Relaxed structures from a DFT study of the aqueous cleavage of the Ge-O bond of GeF3-OGe(OH)3 (a cluster model of GeO2) by H3PO4; 3 further explicit waters

They can include metastable forms and fragments. Learned potentials proposed many of the starting structures.

The reactants' complex (3 F, 2 Ge, 12 H, 11 O and 1 P atoms, singlet), relaxed in B3LYP-D4 in a continuum of water:
29
pbc="F F F"
O -1.791 1.122 -0.826
Ge -2.51 0.763 0.756
O -1.908 1.749 2.076
O -4.272 0.777 0.693
O -2.111 -0.94 1.153
Ge -2.16 -2.475 0.389
F -2.765 -2.521 -1.233
F -0.648 -3.312 0.425
F -3.223 -3.524 1.276
O -0.23 -0.939 -1.41
P 1.248 -0.65 -0.932
O 1.258 -0.593 0.642
O 1.932 -2.002 -1.296
O 1.833 0.572 -1.55
O 4.452 -2.282 -0.806
O 0.353 2.733 -0.832
O 0.771 1.794 1.655
H -1.094 1.838 -0.808
H -0.916 1.806 2.051
H -4.633 1.632 0.402
H -0.84 -0.148 -1.312
H 1.107 0.316 1.053
H 2.925 -2.083 -1.087
H 4.648 -2.284 0.145
H 4.969 -1.543 -1.165
H 0.467 3.571 -1.306
H 0.971 2.076 -1.242
H 0.738 2.354 0.84
H 1.427 2.193 2.247

The products' complex (3 F, 2 Ge, 12 H, 11 O and 1 P atoms, singlet), relaxed in B3LYP-D4 in a continuum of water:
29
pbc="F F F"
O 2.614 3.404 0.725
Ge 1.264 2.291 0.456
O 1.246 0.945 1.629
O 1.502 1.379 -1.065
O -0.116 3.368 0.515
Ge -0.793 -1.625 -0.417
F -0.223 -3.273 -0.824
F -1.969 -2.253 0.819
F -2.059 -1.678 -1.731
O -1.26 0.149 0.001
P -2.639 0.817 0.197
O -3.377 0.041 1.369
O -2.576 2.263 0.504
O -3.476 0.575 -1.129
O 0.478 -0.899 -1.74
O 2.875 -2.557 0.363
O 0.601 -1.468 0.878
H 3.478 2.961 0.688
H 0.809 -0.527 1.179
H 1.69 1.949 -1.83
H -3.128 -0.909 1.404
H 0.903 1.197 2.503
H 1.487 -1.927 0.656
H -1.006 2.924 0.501
H 0.859 0.011 -1.493
H 3.041 -2.576 -0.594
H -3.241 -0.272 -1.57
H 2.914 -3.487 0.641
H 0.104 -0.824 -2.636

An intermediate (3 F, 2 Ge, 12 H, 11 O and 1 P atoms, singlet), relaxed in B3LYP-D4 in a continuum of water:
29
pbc="F F F"
O 2.746 0.601 0.292
Ge 2.488 -1.135 -0.054
O 1.86 -1.947 1.412
O 4.013 -1.956 -0.413
O 1.275 -1.375 -1.287
Ge -0.065 -0.243 -1.81
F 0.996 1.253 -1.808
F 0.249 -0.507 -3.567
F -1.351 -1.507 -1.781
O -0.74 -1.773 1.532
P -1.198 -0.312 1.23
O -0.52 0.265 0.001
O -0.89 0.608 2.438
O -2.736 -0.42 1.11
O -3.763 0.805 -0.924
O -1.532 1.014 -2.381
O 1.511 1.37 2.645
H 2.278 1.129 -0.389
H 2.364 -1.766 2.224
H 4.509 -1.528 -1.13
H 0.264 -1.897 1.573
H -3.176 0.07 0.335
H 0.099 0.936 2.528
H -4.184 1.654 -0.708
H -4.444 0.282 -1.381
H -1.244 1.944 -2.382
H -2.374 0.968 -1.839
H 1.989 1.135 1.811
H 1.577 2.334 2.723

An intermediate (3 F, 2 Ge, 12 H, 11 O and 1 P atoms, singlet), relaxed in B3LYP-D4 in a continuum of water:
29
pbc="F F F"
O 1.491 -0.324 -1.137
Ge 1.029 -1.441 0.16
O -0.683 -1.897 -0.026
O 2.107 -2.833 -0.003
O 1.203 -0.781 1.791
Ge 0.701 0.767 2.5
F 1.774 2.157 2.205
F -0.794 0.969 3.449
F 1.574 0.427 4.036
O -2.568 2.304 1.506
P -1.76 1.32 0.571
O -1.947 1.752 -0.845
O -2.357 -0.099 0.895
O -0.265 1.311 0.963
O 2.902 1.774 -0.386
O -0.526 0.468 -2.542
O -1.583 -1.931 -2.62
H 2.057 0.451 -0.831
H -0.965 -2.022 -0.968
H 1.902 -3.548 0.623
H -2.425 2.151 2.459
H -1.114 1.018 -1.899
H -1.772 -0.855 0.569
H 3.85 1.585 -0.302
H 2.614 2.029 0.511
H -0.999 -0.413 -2.684
H 0.314 0.217 -2.014
H -1.211 -2.544 -3.276
H -2.548 -2.012 -2.703

An intermediate (3 F, 2 Ge, 12 H, 11 O and 1 P atoms, singlet), relaxed in B3LYP-D4 in a continuum of water:
29
pbc="F F F"
O 1.219 2.453 1.001
Ge 1.258 0.961 1.973
O -0.23 0.881 2.896
O 2.754 1.011 2.895
O 1.262 -0.507 0.906
Ge -0.19 -1.354 -0.168
F 0.111 -2.924 0.669
F 1.091 -1.726 -1.386
F -1.479 -2.072 -1.25
O -2.074 1.653 -2.439
P -1.406 1.481 -1.059
O -0.707 2.843 -0.791
O -0.386 0.352 -1.036
O -2.503 1.21 0.016
O -1.421 -0.806 1.124
O -2.83 -0.651 -3.207
O 3.521 -1.398 0.147
H 2.083 2.687 0.616
H 3.873 -2.083 0.74
H 2.883 0.23 3.459
H 0.019 2.784 -0.093
H -0.832 0.245 2.434
H -2.361 -1.243 -2.577
H 2.199 -0.852 0.64
H -1.928 -1.555 1.475
H -2.425 0.751 -2.825
H -2.496 -0.892 -4.086
H 3.248 -1.874 -0.657
H -2.253 0.396 0.583

An intermediate (3 F, 2 Ge, 12 H, 11 O and 1 P atoms, singlet), relaxed in B3LYP-D4 in a continuum of water:
29
pbc="F F F"
O -3.725 0.388 0.703
Ge -2.523 -0.89 0.719
O -3.186 -2.396 0.096
O -1.804 -0.964 2.342
O -1.089 -0.381 -0.261
Ge 0.653 -1.299 -0.269
F 0.438 -1.621 -2.041
F 2.211 -2.173 -0.204
F -0.3 -2.77 0.192
O 1.932 2.681 0.139
P 1.109 1.78 -0.844
O -0.381 1.944 -0.707
O 1.659 2.218 -2.238
O 1.531 0.308 -0.595
O 1.894 1.38 2.45
O 1.035 0.351 -3.92
O 0.799 -0.947 1.674
H -4.26 0.404 -0.11
H -2.473 -3.047 -0.043
H -2.234 -1.589 2.95
H 1.948 2.308 1.071
H -0.954 0.65 -0.437
H 1.41 1.552 -2.974
H 1.364 1.781 3.159
H 2.777 1.248 2.834
H 0.795 -0.385 -3.318
H 0.232 0.53 -4.435
H 1.225 -0.077 1.936
H -0.084 -0.984 2.131
